Relaxed point defects in CuGa5O8 (F-43m)

Each is one defect in a periodic cell, named by the atoms that it adds and removes. Nearby atoms may have rearranged, and its site needn't be the most stable one. Unless it was free, the lattice is the bulk crystal's, which may come from another functional.

One interstitial Pd atom (Cu8Ga40O64Pd, net moment 0.3 μB), relaxed in r2SCAN with the lattice free:
113
Lattice="8.3391 8.3391 0 0.0082 -8.3473 8.4071 16.7007 16.656 -16.8366" pbc="T T T"
Cu 16.714 16.657 -16.755
Ga 21.956 19.755 -13.751
Ga 17.766 15.606 -13.67
O 19.896 19.812 -13.717
O 21.899 21.814 -13.717
Cu 20.942 16.703 -12.608
Cu 25.007 20.768 -12.608
O 21.913 19.798 -11.7
Ga 13.672 13.549 -11.612
O 17.67 15.701 -11.646
Ga 19.823 19.7 -11.612
O 15.573 13.662 -11.48
O 19.71 17.799 -11.48
Ga 18.801 14.57 -10.552
Ga 22.972 18.739 -10.565
O 11.376 11.344 -9.607
O 13.688 13.656 -9.607
O 15.555 15.511 -9.6
O 17.86 17.817 -9.6
Ga 17.762 11.382 -9.52
Ga 15.64 13.562 -9.525
Ga 21.99 15.61 -9.52
Ga 19.809 17.732 -9.525
O 13.513 9.309 -9.421
O 15.723 11.52 -9.421
O 17.675 13.458 -9.448
O 19.913 15.697 -9.448
O 11.562 9.322 -7.479
O 17.655 11.518 -7.482
O 15.71 13.47 -7.479
O 21.853 15.717 -7.482
Ga 17.775 13.576 -7.429
O 19.735 13.637 -7.385
O 17.84 15.531 -7.379
Ga 19.796 15.596 -7.429
Ga 13.583 9.418 -7.346
O 15.526 9.506 -7.254
O 13.644 11.389 -7.284
Ga 15.615 11.45 -7.346
Ga 14.628 6.28 -6.358
Ga 18.753 10.404 -6.358
Ga 10.446 10.423 -6.334
Ga 14.61 14.587 -6.334
O 11.363 7.171 -5.512
Ga 9.357 7.336 -5.459
Ga 19.869 13.503 -5.477
O 17.861 13.67 -5.512
O 13.65 9.49 -5.381
O 15.542 11.382 -5.381
Ga 15.609 9.423 -5.297
Ga 13.59 11.442 -5.301
O 15.726 7.371 -5.196
O 17.661 9.306 -5.196
Cu 8.462 4.254 -4.225
Cu 12.439 8.231 -4.225
O 11.85 4.844 -3.497
O 9.097 7.596 -3.443
O 5.157 3.197 -3.232
Pd 10.487 6.207 -3.222
O 15.716 9.316 -3.242
Ga 5.275 5.235 -3.119
Ga 15.622 7.275 -3.145
Ga 17.757 9.41 -3.145
Ga 11.459 11.418 -3.119
O 9.521 3.005 -3.048
O 7.214 5.325 -3.047
O 13.688 7.173 -3.048
O 11.368 9.479 -3.046
Ga 6.266 2.088 -2.097
O 3.002 2.989 -1.166
O 5.365 5.352 -1.166
Ga 9.398 3.055 -1.075
Ga 7.314 5.278 -1.088
Ga 11.001 5.692 -1.081
Ga 13.638 7.296 -1.075
Ga 11.415 9.379 -1.088
O 5.168 0.982 -0.991
O 7.372 3.186 -0.991
O 9.237 5.011 -0.727
O 11.682 7.456 -0.727
Cu 8.29 0.064 -0.052
Cu 4.213 4.141 -0.126
Cu 12.5 4.193 -0.068
O 5.199 -0.969 1.016
O 3.195 1.019 1.014
O 9.323 3.155 1.016
O 7.335 5.159 1.014
Ga 5.254 1.089 1.058
O 7.191 1.163 1.142
O 5.326 3.028 1.128
Ga 7.265 3.1 1.058
O 11.339 5.354 1.136
O 1.164 -1.149 1.234
Ga 3.14 -0.959 1.221
Ga 9.313 5.214 1.222
O 5.325 1.158 3.001
O 7.196 3.029 3.001
O 1.173 -3.02 3.108
O 3.035 -1.158 3.108
O 7.346 -0.968 3.125
O 9.322 1.008 3.125
Ga 7.269 1.085 3.099
Ga 3.121 -3.106 3.156
O 11.559 3.198 3.207
O 13.495 5.134 3.207
O 7.329 1.025 5.133
O 3.224 -3.209 5.19
Ga 7.267 -1.05 5.254
Ga 9.404 1.087 5.254
O 5.34 -1.161 5.358
O 9.515 3.014 5.358
O 7.227 -1.125 7.227
O 9.479 1.127 7.227
